Relaxed surfaces of La3Ir3O11 (Pn-3)

Miller indices refer to the conventional cell with roughly a = 9.5 Å. A slab's termination, or an adsorbate's site, needn't be the most stable one. Unless it was free, the lattice is the bulk crystal's, which may come from another functional.

A (110) slab with CO added as an adsorbate (1 C, 24 Ir, 24 La and 89 O atoms, net moment 0.3 μB), relaxed in RPBE with the first 98 atoms held:
138
Lattice="9.6548 0 0 0 13.654 0 0 0 29.3154" pbc="T T F"
La 5.756 0.288 6.873
La 3.9 7.116 6.873
O 8.018 0.303 6.971
O 3.886 2.244 6.979
O 1.637 7.131 6.972
O 5.769 9.071 6.979
O 1.056 2.923 7.741
O 8.599 9.75 7.741
Ir 2.412 1.583 8.058
Ir 7.243 8.41 8.058
O 7.286 4.22 8.301
La 0.981 5.353 8.326
O 2.369 11.047 8.301
La 8.674 12.18 8.327
O 3.454 5.438 8.355
O 6.202 12.264 8.355
O 3.651 0.067 8.543
O 6.004 6.894 8.543
O 6.185 1.513 8.632
O 3.47 8.34 8.632
O 1.139 0.175 8.691
La 8.543 2.091 8.742
La 4.963 3.539 8.701
O 8.516 7.002 8.691
La 1.112 8.918 8.742
La 4.692 10.366 8.701
Ir 7.241 5.754 9.647
Ir 2.414 12.581 9.647
O 8.257 0 10.011
O 1.398 6.827 10.011
La 5.942 0 10.412
La 3.713 6.827 10.412
O 5.657 4.844 10.579
O 8.826 4.822 10.558
O 0.829 11.649 10.558
O 3.998 11.671 10.579
O 0.406 2.304 10.857
Ir 2.414 2.341 10.915
O 4.421 2.282 10.878
O 5.233 9.109 10.878
O 9.249 9.131 10.857
Ir 7.241 9.168 10.915
O 2.429 0.299 11.115
O 7.241 2.494 11.068
O 2.414 4.333 11.068
O 7.226 7.126 11.115
O 2.414 9.321 11.068
O 7.241 11.16 11.068
La 0 0 11.988
Ir 5.724 3.414 11.988
Ir 8.758 3.414 11.988
La 0 6.827 11.988
Ir 0.897 10.241 11.988
Ir 3.931 10.241 11.988
O 2.414 2.494 12.908
O 7.241 4.333 12.908
O 2.429 6.528 12.861
O 7.241 9.321 12.908
O 2.414 11.16 12.908
O 7.226 13.355 12.861
O 0.406 4.523 13.119
Ir 2.414 4.486 13.061
O 4.421 4.545 13.098
Ir 7.241 11.313 13.061
O 5.233 11.372 13.098
O 9.249 11.35 13.119
O 5.657 1.983 13.397
O 8.826 2.005 13.418
O 0.829 8.832 13.418
O 3.998 8.81 13.397
La 3.713 0 13.564
La 5.942 6.827 13.564
O 1.398 0 13.965
O 8.257 6.827 13.965
Ir 7.241 1.073 14.329
Ir 2.414 7.9 14.329
O 2.399 4.287 15.102
O 7.256 11.114 15.102
O 5.94 0 15.402
O 8.542 0 15.402
O 3.429 1.436 15.402
La 1.114 1.838 15.402
La 4.827 3.414 15.402
La 8.541 4.989 15.402
O 6.225 5.391 15.402
O 1.113 6.827 15.402
O 3.714 6.827 15.402
O 6.225 8.263 15.402
La 8.541 8.665 15.402
La 4.827 10.241 15.402
La 1.114 11.816 15.402
O 3.429 12.218 15.402
O 7.256 2.54 15.701
O 2.399 9.367 15.701
Ir 2.414 5.754 16.474
Ir 7.241 12.581 16.474
O 1.398 0 16.838
O 8.257 6.827 16.838
La 5.831 6.87 17.237
La 3.77 0.008 17.329
O 3.994 4.878 17.347
O 0.832 4.837 17.383
O 5.62 11.712 17.395
O 8.879 11.702 17.36
O 9.261 2.377 17.603
O 0.386 9.132 17.65
O 5.202 2.311 17.746
Ir 7.24 2.29 17.734
Ir 2.422 9.087 17.726
O 4.44 9.106 17.697
O 7.24 9.457 17.728
O 2.469 11.061 17.807
O 7.343 0.306 17.877
O 7.12 4.299 17.893
O 2.379 7.103 17.915
O 2.419 2.553 18.006
La 0.106 6.782 18.716
Ir 8.741 10.308 18.748
Ir 3.932 3.566 18.811
Ir 5.747 10.29 18.782
La 0.181 0.025 18.851
Ir 0.849 3.398 18.919
O 2.447 13.223 19.485
O 7.269 2.473 19.708
O 2.339 4.367 19.687
O 7.284 6.674 19.72
O 2.247 9.256 19.67
O 7.256 11.172 19.667
Ir 2.463 11.268 19.727
Ir 7.183 4.363 19.836
O 9.158 4.635 19.846
O 0.502 11.317 19.778
O 5.265 4.437 19.948
O 4.326 11.082 19.853
C 7.219 7.966 19.97
O 6.068 8.534 20.014
O 0.571 2.045 20.125
O 8.389 8.574 20.072

A (110) slab (24 Ir, 24 La and 88 O atoms, net moment 0.1 μB), relaxed in r2SCAN with the first 70 atoms held:
136
Lattice="9.5012 0 0 0 13.4367 0 0 0 29.1252" pbc="T T F"
La 5.676 0.212 6.849
La 3.825 6.929 6.855
O 7.899 0.248 6.965
O 3.762 2.194 7.004
O 1.601 6.966 6.972
O 5.742 8.904 7.008
O 1.044 2.852 7.731
O 8.46 9.566 7.734
Ir 2.381 1.499 8.062
Ir 7.122 8.214 8.07
O 7.257 4.157 8.255
O 3.38 5.29 8.338
O 2.248 10.873 8.255
O 6.121 12.007 8.33
La 0.942 5.188 8.367
La 8.557 11.905 8.361
O 5.871 6.702 8.534
O 3.628 13.422 8.523
O 6.068 1.479 8.563
O 3.433 8.197 8.569
O 1.056 0.182 8.651
La 8.431 2.005 8.659
La 4.942 3.504 8.669
O 8.449 6.901 8.659
La 1.067 8.723 8.666
La 4.565 10.222 8.67
Ir 7.151 5.644 9.607
Ir 2.35 12.363 9.598
O 8.066 0.027 9.967
O 1.435 6.745 9.975
La 5.831 0 10.387
La 3.67 6.718 10.387
O 8.687 4.733 10.501
O 5.565 4.772 10.541
O 0.805 11.458 10.492
O 3.945 11.5 10.534
O 4.357 2.228 10.825
O 0.393 2.27 10.784
O 5.155 8.954 10.83
O 9.097 8.993 10.791
Ir 2.375 2.302 10.858
Ir 7.126 9.02 10.857
O 7.126 2.444 10.999
O 2.375 4.271 11.003
O 2.375 9.166 11.003
O 7.126 10.993 10.999
O 2.403 0.29 11.053
O 7.097 7.01 11.067
La 9.497 0 11.909
Ir 5.63 3.359 11.915
Ir 8.622 3.359 11.915
La 9.497 6.718 11.92
Ir 0.881 10.078 11.915
Ir 3.87 10.078 11.915
O 2.375 2.447 12.827
O 7.126 4.275 12.83
O 2.403 6.429 12.776
O 7.126 9.162 12.83
O 2.375 10.99 12.827
O 7.097 13.145 12.762
O 0.393 4.449 13.046
Ir 2.375 4.416 12.972
O 4.357 4.49 13.004
Ir 7.126 11.135 12.972
O 5.155 11.201 12.999
O 9.097 11.162 13.038
O 5.565 1.946 13.288
O 8.687 1.985 13.328
O 0.805 8.697 13.337
O 3.945 8.655 13.295
La 5.831 6.717 13.498
La 3.67 13.434 13.494
O 1.365 0.01 13.868
O 8.136 6.727 13.878
Ir 7.13 1.059 14.197
Ir 2.372 7.777 14.205
O 2.342 4.224 14.997
O 7.159 10.941 14.996
O 1.074 6.707 15.239
O 8.428 13.421 15.231
O 5.847 0.012 15.268
O 3.368 1.431 15.309
La 1.083 1.852 15.311
La 4.75 3.362 15.261
La 8.43 4.911 15.301
O 6.129 5.312 15.325
O 3.655 6.732 15.277
O 6.134 8.15 15.317
La 8.418 8.57 15.317
La 4.752 10.077 15.261
La 1.069 11.631 15.295
O 3.372 12.03 15.318
O 7.112 2.469 15.545
O 2.389 9.19 15.548
Ir 2.34 5.682 16.341
Ir 7.161 12.4 16.336
O 1.327 0.02 16.759
O 8.174 6.738 16.767
La 3.681 0.032 17.225
O 0.791 4.765 17.207
O 3.908 4.814 17.204
La 5.819 6.751 17.23
O 5.594 11.534 17.201
O 8.711 11.482 17.203
O 9.072 2.339 17.425
O 0.43 9.056 17.429
O 5.086 2.239 17.593
Ir 7.079 2.254 17.56
O 6.982 4.215 17.641
Ir 2.423 8.973 17.563
O 4.415 8.959 17.594
O 2.519 10.935 17.64
O 7.196 0.301 17.732
O 2.36 2.509 17.728
O 2.307 7.02 17.737
O 7.142 9.228 17.731
Ir 3.832 3.479 18.624
Ir 5.67 10.202 18.624
La 0.062 0.05 18.701
Ir 0.822 3.364 18.673
La 9.439 6.769 18.706
Ir 8.68 10.084 18.675
O 7.109 6.354 19.378
O 2.392 13.076 19.372
O 7.255 2.467 19.463
O 2.291 4.333 19.454
Ir 7.049 4.448 19.543
O 2.249 9.189 19.466
O 7.212 11.056 19.453
Ir 2.453 11.17 19.542
O 8.999 4.521 19.596
O 0.503 11.242 19.596
O 5.192 4.277 19.662
O 4.31 11.001 19.661
O 0.675 2.044 19.896
O 8.825 8.765 19.899

A (110) slab (24 Ir, 24 La and 88 O atoms), relaxed in r2SCAN with the first 70 atoms held:
136
Lattice="9.5012 0 0 0 13.4367 0 0 0 29.1252" pbc="T T F"
O 0.684 2.025 6.743
O 8.817 8.744 6.743
O 5.205 4.258 6.962
O 9.01 4.507 7.043
O 4.296 10.979 6.965
O 0.492 11.226 7.044
Ir 7.059 4.443 7.087
Ir 2.442 11.162 7.09
O 7.268 2.456 7.159
O 2.304 4.312 7.174
O 2.236 9.174 7.16
O 7.199 11.032 7.174
O 7.116 6.342 7.265
O 2.385 13.062 7.268
La 0.055 0.035 7.955
Ir 0.835 3.347 7.961
Ir 3.845 3.462 8.002
La 9.444 6.753 7.955
Ir 8.666 10.066 7.962
Ir 5.657 10.181 8.002
O 7.178 0.283 8.889
O 2.375 2.493 8.906
O 2.322 7.001 8.889
O 7.125 9.211 8.905
O 5.097 2.222 9.041
O 6.986 4.203 8.987
O 4.405 8.939 9.041
O 2.514 10.921 8.991
Ir 7.09 2.243 9.061
Ir 2.411 8.96 9.061
O 9.083 2.323 9.2
O 0.419 9.04 9.2
La 3.68 0.026 9.435
O 0.816 4.745 9.429
O 3.937 4.799 9.423
La 5.822 6.745 9.433
O 5.565 11.516 9.425
O 8.685 11.464 9.431
O 1.334 0.003 9.89
O 8.165 6.721 9.887
Ir 2.375 5.661 10.294
Ir 7.126 12.38 10.294
O 7.155 2.512 11.06
O 2.348 9.216 11.062
O 5.836 0 11.351
O 8.416 0 11.351
O 3.379 1.419 11.351
La 1.08 1.831 11.351
La 4.754 3.365 11.351
La 8.421 4.887 11.351
O 6.123 5.3 11.351
O 1.081 6.718 11.351
O 3.67 6.718 11.351
O 6.123 8.136 11.351
La 8.421 8.55 11.351
La 4.754 10.072 11.351
La 1.08 11.605 11.351
O 3.379 12.018 11.351
O 2.348 4.221 11.641
O 7.155 10.925 11.643
Ir 7.126 1.057 12.408
Ir 2.375 7.776 12.409
O 1.372 0 12.77
O 8.129 6.718 12.77
La 3.67 0 13.183
La 5.831 6.718 13.183
O 5.565 1.946 13.337
O 8.687 1.985 13.298
O 0.805 8.697 13.288
O 3.945 8.655 13.33
O 0.438 4.444 13.598
O 4.376 4.494 13.602
O 5.126 11.209 13.6
O 9.062 11.162 13.597
Ir 2.408 4.423 13.694
Ir 7.093 11.138 13.694
O 7.18 4.285 13.766
O 2.32 10.995 13.759
O 2.432 2.487 13.866
O 2.425 6.427 13.864
O 7.07 9.203 13.868
O 7.075 13.144 13.862
La 0.008 0.021 14.693
Ir 5.664 3.385 14.675
Ir 8.655 3.372 14.705
La 9.492 6.738 14.693
Ir 0.845 10.085 14.7
Ir 3.838 10.098 14.669
O 2.402 0.327 15.529
O 7.099 7.044 15.532
O 7.149 2.474 15.629
O 2.351 9.185 15.62
O 2.492 4.274 15.706
O 7.008 10.992 15.707
O 4.416 2.248 15.824
O 0.428 2.277 15.843
Ir 2.422 2.285 15.85
O 5.085 8.963 15.822
O 9.073 8.994 15.843
Ir 7.079 9.002 15.851
O 5.613 4.89 15.99
O 3.886 11.606 15.983
O 8.741 4.78 16.094
O 0.76 11.495 16.088
La 5.849 0.04 16.17
La 3.65 6.756 16.17
O 8.066 0.045 16.625
O 1.433 6.762 16.628
Ir 7.18 5.678 16.987
Ir 2.32 12.395 16.982
La 4.958 3.555 17.873
La 1.063 8.727 17.949
La 4.545 10.273 17.867
O 3.61 0.018 18.049
O 1.042 0.199 17.959
O 6.078 1.518 18.036
La 8.437 2.009 17.95
O 8.461 6.919 17.966
O 3.422 8.236 18.035
O 5.89 6.736 18.054
La 0.98 5.193 18.231
La 8.519 11.91 18.227
O 7.282 4.193 18.315
O 3.404 5.319 18.275
O 2.221 10.911 18.308
O 6.096 12.038 18.271
Ir 2.38 1.527 18.524
Ir 7.122 8.246 18.526
O 1.046 2.856 18.901
O 8.457 9.576 18.901
O 5.726 8.955 19.55
O 7.896 0.257 19.626
O 3.775 2.232 19.551
O 1.605 6.977 19.628
La 5.663 0.25 19.734
La 3.838 6.971 19.734

A (110) slab with O added as an adsorbate (24 Ir, 24 La and 89 O atoms, net moment 0.2 μB), relaxed in r2SCAN with the first 70 atoms held:
137
Lattice="9.5012 0 0 0 13.4367 0 0 0 29.1252" pbc="T T F"
La 5.676 0.212 6.849
La 3.825 6.929 6.855
O 7.899 0.248 6.965
O 3.762 2.194 7.004
O 1.601 6.966 6.972
O 5.742 8.904 7.008
O 1.044 2.852 7.731
O 8.46 9.566 7.734
Ir 2.381 1.499 8.062
Ir 7.122 8.214 8.07
O 7.257 4.157 8.255
O 3.38 5.29 8.338
O 2.248 10.873 8.255
O 6.121 12.007 8.33
La 0.942 5.188 8.367
La 8.557 11.905 8.361
O 5.871 6.702 8.534
O 3.628 13.422 8.523
O 6.068 1.479 8.563
O 3.433 8.197 8.569
O 1.056 0.182 8.651
La 8.431 2.005 8.659
La 4.942 3.504 8.669
O 8.449 6.901 8.659
La 1.067 8.723 8.666
La 4.565 10.222 8.67
Ir 7.151 5.644 9.607
Ir 2.35 12.363 9.598
O 8.066 0.027 9.967
O 1.435 6.745 9.975
La 5.831 0 10.387
La 3.67 6.718 10.387
O 8.687 4.733 10.501
O 5.565 4.772 10.541
O 0.805 11.458 10.492
O 3.945 11.5 10.534
O 4.357 2.228 10.825
O 0.393 2.27 10.784
O 5.155 8.954 10.83
O 9.097 8.993 10.791
Ir 2.375 2.302 10.858
Ir 7.126 9.02 10.857
O 7.126 2.444 10.999
O 2.375 4.271 11.003
O 2.375 9.166 11.003
O 7.126 10.993 10.999
O 2.403 0.29 11.053
O 7.097 7.01 11.067
La 9.497 0 11.909
Ir 5.63 3.359 11.915
Ir 8.622 3.359 11.915
La 9.497 6.718 11.92
Ir 0.881 10.078 11.915
Ir 3.87 10.078 11.915
O 2.375 2.447 12.827
O 7.126 4.275 12.83
O 2.403 6.429 12.776
O 7.126 9.162 12.83
O 2.375 10.99 12.827
O 7.097 13.145 12.762
O 0.393 4.449 13.046
Ir 2.375 4.416 12.972
O 4.357 4.49 13.004
Ir 7.126 11.135 12.972
O 5.155 11.201 12.999
O 9.097 11.162 13.038
O 5.565 1.946 13.288
O 8.687 1.985 13.328
O 0.805 8.697 13.337
O 3.945 8.655 13.295
La 5.829 6.709 13.499
La 3.667 13.429 13.493
O 1.367 0.002 13.878
O 8.133 6.724 13.877
Ir 7.131 1.06 14.194
Ir 2.372 7.779 14.204
O 2.342 4.223 14.997
O 7.16 10.933 14.989
O 1.069 6.702 15.233
La 4.743 10.06 15.246
O 8.43 13.428 15.234
O 5.848 0.01 15.259
O 3.374 1.417 15.312
La 1.093 1.844 15.317
La 4.744 3.356 15.262
La 8.425 4.905 15.302
O 6.126 5.311 15.328
O 3.655 6.736 15.278
O 6.14 8.147 15.322
La 8.425 8.561 15.306
La 1.082 11.618 15.327
O 3.379 12.023 15.331
O 7.105 2.475 15.539
O 2.36 9.206 15.56
Ir 2.338 5.683 16.336
Ir 7.163 12.394 16.319
O 1.336 0.018 16.786
O 8.167 6.742 16.769
O 0.79 4.769 17.206
O 3.906 4.821 17.205
La 5.813 6.756 17.233
O 5.597 11.519 17.166
O 8.7 11.463 17.191
La 3.695 13.423 17.224
O 9.068 2.339 17.413
O 0.402 9.038 17.445
O 5.083 2.232 17.59
Ir 7.071 2.252 17.551
O 6.979 4.215 17.641
Ir 2.388 9.014 17.573
O 4.384 8.98 17.577
O 7.175 0.296 17.719
O 2.365 2.516 17.709
O 2.291 7.04 17.713
O 2.439 10.929 17.739
O 7.084 9.223 17.792
Ir 3.834 3.477 18.619
Ir 5.623 10.238 18.621
La 0.001 0.054 18.684
Ir 0.826 3.356 18.663
La 9.433 6.755 18.708
Ir 8.652 10.082 18.681
O 7.116 6.34 19.38
O 2.321 9.177 19.442
O 7.196 11.083 19.437
O 2.407 12.946 19.366
O 7.262 2.453 19.454
O 2.292 4.324 19.453
Ir 7.052 4.435 19.544
O 9.002 4.499 19.594
O 4.334 11.103 19.648
O 0.441 11.289 19.581
O 5.197 4.261 19.662
Ir 2.381 11.139 19.815
O 0.715 2.011 19.866
O 8.845 8.777 19.913
O 2.332 10.836 21.503

A (110) slab with O2H added as an adsorbate (1 H, 24 Ir, 24 La and 90 O atoms, net moment 3.9 μB), relaxed in r2SCAN with the first 70 atoms held:
139
Lattice="9.5012 0 0 0 13.4367 0 0 0 29.1252" pbc="T T F"
O 0.684 2.025 6.743
O 8.817 8.744 6.743
O 5.205 4.258 6.962
O 9.01 4.507 7.043
O 4.296 10.979 6.965
O 0.492 11.226 7.044
Ir 7.059 4.443 7.087
Ir 2.442 11.162 7.09
O 7.268 2.456 7.159
O 2.304 4.312 7.174
O 2.236 9.174 7.16
O 7.199 11.032 7.174
O 7.116 6.342 7.265
O 2.385 13.062 7.268
La 0.055 0.035 7.955
Ir 0.835 3.347 7.961
Ir 3.845 3.462 8.002
La 9.444 6.753 7.955
Ir 8.666 10.066 7.962
Ir 5.657 10.181 8.002
O 7.178 0.283 8.889
O 2.375 2.493 8.906
O 2.322 7.001 8.889
O 7.125 9.211 8.905
O 5.097 2.222 9.041
O 6.986 4.203 8.987
O 4.405 8.939 9.041
O 2.514 10.921 8.991
Ir 7.09 2.243 9.061
Ir 2.411 8.96 9.061
O 9.083 2.323 9.2
O 0.419 9.04 9.2
La 3.68 0.026 9.435
O 0.816 4.745 9.429
O 3.937 4.799 9.423
La 5.822 6.745 9.433
O 5.565 11.516 9.425
O 8.685 11.464 9.431
O 1.334 0.003 9.89
O 8.165 6.721 9.887
Ir 2.375 5.661 10.294
Ir 7.126 12.38 10.294
O 7.155 2.512 11.06
O 2.348 9.216 11.062
O 5.836 0 11.351
O 8.416 0 11.351
O 3.379 1.419 11.351
La 1.08 1.831 11.351
La 4.754 3.365 11.351
La 8.421 4.887 11.351
O 6.123 5.3 11.351
O 1.081 6.718 11.351
O 3.67 6.718 11.351
O 6.123 8.136 11.351
La 8.421 8.55 11.351
La 4.754 10.072 11.351
La 1.08 11.605 11.351
O 3.379 12.018 11.351
O 2.348 4.221 11.641
O 7.155 10.925 11.643
Ir 7.126 1.057 12.408
Ir 2.375 7.776 12.409
O 1.372 0 12.77
O 8.129 6.718 12.77
La 3.67 0 13.183
La 5.831 6.718 13.183
O 5.565 1.946 13.337
O 8.687 1.985 13.298
O 0.805 8.697 13.288
O 3.945 8.655 13.33
O 0.436 4.445 13.594
O 4.379 4.488 13.616
O 9.058 11.135 13.576
O 5.124 11.195 13.637
Ir 2.403 4.426 13.697
Ir 7.095 11.125 13.691
O 7.176 4.289 13.789
O 2.335 10.976 13.756
O 2.426 2.49 13.855
O 2.428 6.431 13.866
O 7.055 9.179 13.876
O 7.078 13.132 13.851
La 9.487 0.027 14.669
Ir 5.658 3.368 14.68
Ir 8.654 3.366 14.709
La 9.479 6.739 14.695
Ir 0.833 10.076 14.694
Ir 3.831 10.079 14.701
O 2.415 0.308 15.5
O 7.05 7.029 15.542
O 7.129 2.478 15.638
O 2.33 9.173 15.625
O 2.473 4.257 15.715
O 7.057 10.982 15.695
O 4.399 2.22 15.817
O 0.422 2.273 15.84
Ir 2.403 2.27 15.842
O 9.055 8.978 15.841
O 5.065 8.978 15.859
Ir 7.047 8.998 15.866
O 5.593 4.846 16.025
O 0.731 11.521 16.04
O 3.85 11.545 16.039
O 8.743 4.77 16.104
La 3.689 6.767 16.204
La 5.833 13.429 16.201
O 8.096 0.052 16.6
O 1.457 6.748 16.605
Ir 7.164 5.646 16.985
Ir 2.281 12.396 16.963
O 1.129 0.24 17.892
La 4.919 3.438 17.889
O 8.442 6.895 17.877
La 1.042 8.671 17.94
O 3.544 0.009 18.003
La 8.372 1.935 17.975
O 6.06 1.451 18.06
O 5.874 6.75 18.056
O 3.394 8.246 18.071
La 4.449 10.365 18.121
O 6.14 12.019 18.106
La 0.998 5.15 18.157
O 2.055 10.928 18.243
La 8.516 11.849 18.159
O 7.216 4.183 18.295
O 3.414 5.284 18.294
Ir 7.103 8.235 18.503
Ir 2.35 1.577 18.599
O 0.989 2.816 18.914
O 8.419 9.496 18.952
O 7.978 0.145 19.537
O 3.778 2.071 19.63
O 1.559 6.917 19.584
O 5.715 8.908 19.604
La 5.661 0.035 19.826
La 3.796 6.951 19.76
O 4.423 11.452 20.389
H 5.947 10.311 20.643
O 5.709 11.183 21.051

A (110) slab (24 Ir, 24 La and 88 O atoms, net moment 0.3 μB), relaxed in r2SCAN with the first 70 atoms held:
136
Lattice="9.5012 0 0 0 13.4367 0 0 0 29.1252" pbc="T T F"
O 0.684 2.025 6.743
O 8.817 8.744 6.743
O 5.205 4.258 6.962
O 9.01 4.507 7.043
O 4.296 10.979 6.965
O 0.492 11.226 7.044
Ir 7.059 4.443 7.087
Ir 2.442 11.162 7.09
O 7.268 2.456 7.159
O 2.304 4.312 7.174
O 2.236 9.174 7.16
O 7.199 11.032 7.174
O 7.116 6.342 7.265
O 2.385 13.062 7.268
La 0.055 0.035 7.955
Ir 0.835 3.347 7.961
Ir 3.845 3.462 8.002
La 9.444 6.753 7.955
Ir 8.666 10.066 7.962
Ir 5.657 10.181 8.002
O 7.178 0.283 8.889
O 2.375 2.493 8.906
O 2.322 7.001 8.889
O 7.125 9.211 8.905
O 5.097 2.222 9.041
O 6.986 4.203 8.987
O 4.405 8.939 9.041
O 2.514 10.921 8.991
Ir 7.09 2.243 9.061
Ir 2.411 8.96 9.061
O 9.083 2.323 9.2
O 0.419 9.04 9.2
La 3.68 0.026 9.435
O 0.816 4.745 9.429
O 3.937 4.799 9.423
La 5.822 6.745 9.433
O 5.565 11.516 9.425
O 8.685 11.464 9.431
O 1.334 0.003 9.89
O 8.165 6.721 9.887
Ir 2.375 5.661 10.294
Ir 7.126 12.38 10.294
O 7.155 2.512 11.06
O 2.348 9.216 11.062
O 5.836 0 11.351
O 8.416 0 11.351
O 3.379 1.419 11.351
La 1.08 1.831 11.351
La 4.754 3.365 11.351
La 8.421 4.887 11.351
O 6.123 5.3 11.351
O 1.081 6.718 11.351
O 3.67 6.718 11.351
O 6.123 8.136 11.351
La 8.421 8.55 11.351
La 4.754 10.072 11.351
La 1.08 11.605 11.351
O 3.379 12.018 11.351
O 2.348 4.221 11.641
O 7.155 10.925 11.643
Ir 7.126 1.057 12.408
Ir 2.375 7.776 12.409
O 1.372 0 12.77
O 8.129 6.718 12.77
La 3.67 0 13.183
La 5.831 6.718 13.183
O 5.565 1.946 13.337
O 8.687 1.985 13.298
O 0.805 8.697 13.288
O 3.945 8.655 13.33
O 0.441 4.437 13.6
O 4.383 4.49 13.613
O 5.125 11.212 13.609
O 9.062 11.164 13.599
Ir 2.409 4.416 13.697
Ir 7.092 11.136 13.692
O 7.179 4.288 13.785
O 2.322 10.996 13.762
O 2.426 2.478 13.86
O 2.424 6.422 13.862
O 7.065 9.204 13.851
O 7.076 13.146 13.866
La 0.005 0.012 14.684
Ir 5.665 3.375 14.679
Ir 8.661 3.364 14.71
La 9.484 6.72 14.696
Ir 0.847 10.083 14.698
Ir 3.839 10.095 14.674
O 2.398 0.312 15.528
O 7.091 7.022 15.512
O 7.143 2.461 15.628
O 2.351 9.18 15.612
O 2.498 4.252 15.719
O 7.016 10.978 15.708
O 4.413 2.222 15.817
O 0.427 2.259 15.846
O 5.095 8.943 15.811
Ir 7.088 8.977 15.832
O 9.076 8.986 15.834
Ir 2.413 2.27 15.86
O 5.617 4.867 16.01
O 3.891 11.605 15.992
O 8.762 4.746 16.129
O 0.763 11.49 16.104
La 5.847 0.024 16.167
La 3.659 6.754 16.161
O 8.083 0.049 16.637
O 1.44 6.763 16.612
Ir 7.183 5.67 16.991
Ir 2.337 12.393 16.99
La 8.403 2.035 17.925
La 4.883 3.517 17.869
O 8.429 6.928 17.874
La 1.067 8.735 17.92
La 4.609 10.223 17.87
O 3.596 0.041 18.031
O 1.124 0.19 17.968
O 6.069 1.512 18.025
O 3.401 8.232 17.99
O 5.9 6.783 18.07
La 0.984 5.228 18.224
La 8.508 11.927 18.231
O 7.192 4.193 18.304
O 3.402 5.33 18.291
O 2.262 10.915 18.291
O 6.103 12.046 18.264
Ir 2.356 1.583 18.558
Ir 7.092 8.268 18.571
O 1.006 2.874 18.882
O 8.4 9.569 18.943
O 7.901 0.266 19.607
O 3.786 2.152 19.615
O 1.58 7.03 19.597
O 5.605 8.922 19.617
La 5.647 0.254 19.728
La 3.851 7.025 19.731

A (110) slab with C added as an adsorbate (1 C, 24 Ir, 24 La and 88 O atoms, net moment 2.4 μB), relaxed in RPBE with the first 98 atoms held:
137
Lattice="9.6548 0 0 0 13.654 0 0 0 29.3154" pbc="T T F"
La 5.756 0.288 6.873
La 3.9 7.116 6.873
O 8.018 0.303 6.971
O 3.886 2.244 6.979
O 1.637 7.131 6.972
O 5.769 9.071 6.979
O 1.056 2.923 7.741
O 8.599 9.75 7.741
Ir 2.412 1.583 8.058
Ir 7.243 8.41 8.058
O 7.286 4.22 8.301
La 0.981 5.353 8.326
O 2.369 11.047 8.301
La 8.674 12.18 8.327
O 3.454 5.438 8.355
O 6.202 12.264 8.355
O 3.651 0.067 8.543
O 6.004 6.894 8.543
O 6.185 1.513 8.632
O 3.47 8.34 8.632
O 1.139 0.175 8.691
La 8.543 2.091 8.742
La 4.963 3.539 8.701
O 8.516 7.002 8.691
La 1.112 8.918 8.742
La 4.692 10.366 8.701
Ir 7.241 5.754 9.647
Ir 2.414 12.581 9.647
O 8.257 0 10.011
O 1.398 6.827 10.011
La 5.942 0 10.412
La 3.713 6.827 10.412
O 5.657 4.844 10.579
O 8.826 4.822 10.558
O 0.829 11.649 10.558
O 3.998 11.671 10.579
O 0.406 2.304 10.857
Ir 2.414 2.341 10.915
O 4.421 2.282 10.878
O 5.233 9.109 10.878
O 9.249 9.131 10.857
Ir 7.241 9.168 10.915
O 2.429 0.299 11.115
O 7.241 2.494 11.068
O 2.414 4.333 11.068
O 7.226 7.126 11.115
O 2.414 9.321 11.068
O 7.241 11.16 11.068
La 0 0 11.988
Ir 5.724 3.414 11.988
Ir 8.758 3.414 11.988
La 0 6.827 11.988
Ir 0.897 10.241 11.988
Ir 3.931 10.241 11.988
O 2.414 2.494 12.908
O 7.241 4.333 12.908
O 2.429 6.528 12.861
O 7.241 9.321 12.908
O 2.414 11.16 12.908
O 7.226 13.355 12.861
O 0.406 4.523 13.119
Ir 2.414 4.486 13.061
O 4.421 4.545 13.098
Ir 7.241 11.313 13.061
O 5.233 11.372 13.098
O 9.249 11.35 13.119
O 5.657 1.983 13.397
O 8.826 2.005 13.418
O 0.829 8.832 13.418
O 3.998 8.81 13.397
La 3.713 0 13.564
La 5.942 6.827 13.564
O 1.398 0 13.965
O 8.257 6.827 13.965
Ir 7.241 1.073 14.329
Ir 2.414 7.9 14.329
O 2.399 4.287 15.102
O 7.256 11.114 15.102
O 5.94 0 15.402
O 8.542 0 15.402
O 3.429 1.436 15.402
La 1.114 1.838 15.402
La 4.827 3.414 15.402
La 8.541 4.989 15.402
O 6.225 5.391 15.402
O 1.113 6.827 15.402
O 3.714 6.827 15.402
O 6.225 8.263 15.402
La 8.541 8.665 15.402
La 4.827 10.241 15.402
La 1.114 11.816 15.402
O 3.429 12.218 15.402
O 7.256 2.54 15.701
O 2.399 9.367 15.701
Ir 2.414 5.754 16.474
Ir 7.241 12.581 16.474
O 1.398 0 16.838
O 8.257 6.827 16.838
La 3.753 0.032 17.325
O 3.979 4.848 17.324
La 5.943 6.778 17.349
O 0.852 4.812 17.371
O 5.674 11.704 17.358
O 8.809 11.679 17.389
O 9.31 2.345 17.589
O 0.414 9.223 17.573
O 5.233 2.308 17.744
Ir 7.279 2.347 17.733
O 7.229 4.242 17.657
Ir 2.425 9.079 17.73
O 7.321 0.364 17.818
O 4.461 9.098 17.766
O 2.552 11.057 17.805
O 2.314 7.11 17.899
O 7.268 9.384 17.91
O 2.488 2.542 17.974
La 0.143 0.014 18.845
Ir 3.992 3.547 18.806
Ir 5.734 10.342 18.791
Ir 0.912 3.393 18.857
La 9.477 6.79 18.86
Ir 8.806 10.224 18.869
O 7.17 6.293 19.482
O 2.452 13.232 19.475
O 7.365 2.456 19.666
O 2.39 4.328 19.653
O 2.3 9.337 19.669
O 7.295 11.134 19.679
Ir 2.511 11.3 19.722
O 9.26 4.599 19.792
O 0.498 11.405 19.783
O 4.384 11.16 19.928
O 5.223 4.264 20.028
O 0.667 2.033 20.064
Ir 7.232 4.402 20.095
O 9.005 8.85 20.057
C 7.314 4.424 21.799
